Relaxed crystal structures

LiNb2O4H (R-3m), relaxed in r2SCAN:
{"group": "R-3m", "cell": {"a": 2.924, "c": 30.462}, "sites": [["Li", "3a", 0, 0, 0], ["Nb", "6c", 0, 0, 0.2479], ["O", "6c", 0, 0, 0.3755], ["O", "6c", 0, 0, 0.4608], ["H", "3b", 0, 0, 0.5]]}

LiNb2O4H (P21/m), relaxed in r2SCAN:
{"group": "P2_1/m", "cell": {"a": 5.065, "b": 2.925, "c": 10.366, "beta": 99.44}, "sites": [["H", "2e", 0.2564, 0.25, 0.0155], ["Li", "2e", 0.7505, 0.25, 0.5008], ["Nb", "2e", 0.9954, 0.25, 0.2454], ["Nb", "2e", 0.4996, 0.25, 0.7543], ["O", "2e", 0.2894, 0.25, 0.1186], ["O", "2e", 0.2111, 0.25, 0.8777], ["O", "2e", 0.3744, 0.25, 0.3735], ["O", "2e", 0.1255, 0.25, 0.6248]]}

KLiNb2O4 (P63/mmc), relaxed in r2SCAN:
{"group": "P6_3/mmc", "cell": {"a": 2.956, "c": 23.332}, "sites": [["K", "2b", 0, 0, 0.25], ["Li", "2a", 0, 0, 0], ["Nb", "4f", "2/3", "1/3", 0.1112], ["O", "4f", "1/3", "2/3", 0.0551], ["O", "4f", "1/3", "2/3", 0.1667]]}

KLiNb2O4 (R-3m), relaxed in r2SCAN:
{"group": "R-3m", "cell": {"a": 2.95, "c": 35.351}, "sites": [["K", "3a", 0, 0, 0], ["Li", "3b", 0, 0, 0.5], ["Nb", "6c", 0, 0, 0.0932], ["O", "6c", 0, 0, 0.723], ["O", "6c", 0, 0, 0.797]]}

RbK3Li12Nb16O32 (P-3m1), relaxed in r2SCAN:
{"group": "P-3m1", "cell": {"a": 5.867, "c": 22.192}, "sites": [["Rb", "1a", 0, 0, 0], ["K", "3e", 0.5, 0, 0], ["Li", "1b", 0, 0, 0.5], ["Li", "3f", 0.5, 0, 0.5], ["Li", "2c", 0, 0, 0.2655], ["Li", "6i", 0.5001, 0.4999, 0.2657], ["Nb", "2d", "1/3", "2/3", 0.1488], ["Nb", "6i", 0.8332, 0.1668, 0.1483], ["Nb", "2d", "2/3", "1/3", 0.3828], ["Nb", "6i", 0.1667, 0.8333, 0.3828], ["O", "2d", "2/3", "1/3", 0.0891], ["O", "6i", 0.1685, 0.8315, 0.0901], ["O", "2d", "2/3", "1/3", 0.2076], ["O", "6i", 0.1665, 0.8335, 0.2078], ["O", "2d", "1/3", "2/3", 0.3235], ["O", "6i", 0.8333, 0.1667, 0.3235], ["O", "2d", "1/3", "2/3", 0.4421], ["O", "6i", 0.8333, 0.1667, 0.4421]]}

RbK2Li9Nb12O24 (P-31m), relaxed in r2SCAN:
{"group": "P-31m", "cell": {"a": 5.082, "c": 22.217}, "sites": [["Rb", "1a", 0, 0, 0], ["K", "2c", "1/3", "2/3", 0], ["Li", "1b", 0, 0, 0.5], ["Li", "2d", "1/3", "2/3", 0.5], ["Li", "2e", 0, 0, 0.266], ["Li", "4h", "1/3", "2/3", 0.2659], ["Nb", "6k", 0.6668, 0, 0.1489], ["Nb", "6k", 0.3333, 0, 0.383], ["O", "6k", 0.337, 0, 0.0904], ["O", "6k", 0.3334, 0, 0.2081], ["O", "6k", 0.6667, 0, 0.3238], ["O", "6k", 0.6667, 0, 0.4422]]}

KLi5Nb6O12 (R-3m), relaxed in r2SCAN:
{"group": "R-3m", "cell": {"a": 2.919, "c": 97.963}, "sites": [["K", "3a", 0, 0, 0], ["Li", "3b", 0, 0, 0.5], ["Li", "6c", 0, 0, 0.3936], ["Li", "6c", 0, 0, 0.4468], ["Nb", "6c", 0, 0, 0.0337], ["Nb", "6c", 0, 0, 0.7536], ["Nb", "6c", 0, 0, 0.1401], ["O", "6c", 0, 0, 0.687], ["O", "6c", 0, 0, 0.7139], ["O", "6c", 0, 0, 0.0734], ["O", "6c", 0, 0, 0.1004], ["O", "6c", 0, 0, 0.7933], ["O", "6c", 0, 0, 0.8202]]}

KLi5Nb6O12 (P63/mmc), relaxed in r2SCAN:
{"group": "P6_3/mmc", "cell": {"a": 2.921, "c": 65.087}, "sites": [["K", "2b", 0, 0, 0.25], ["Li", "2a", 0, 0, 0], ["Li", "4e", 0, 0, 0.16], ["Li", "4e", 0, 0, 0.08], ["Nb", "4f", "2/3", "1/3", 0.2], ["Nb", "4f", "1/3", "2/3", 0.12], ["Nb", "4f", "2/3", "1/3", 0.04], ["O", "4f", "1/3", "2/3", 0.2201], ["O", "4f", "1/3", "2/3", 0.1798], ["O", "4f", "2/3", "1/3", 0.1403], ["O", "4f", "2/3", "1/3", 0.0998], ["O", "4f", "1/3", "2/3", 0.0603], ["O", "4f", "1/3", "2/3", 0.0197]]}
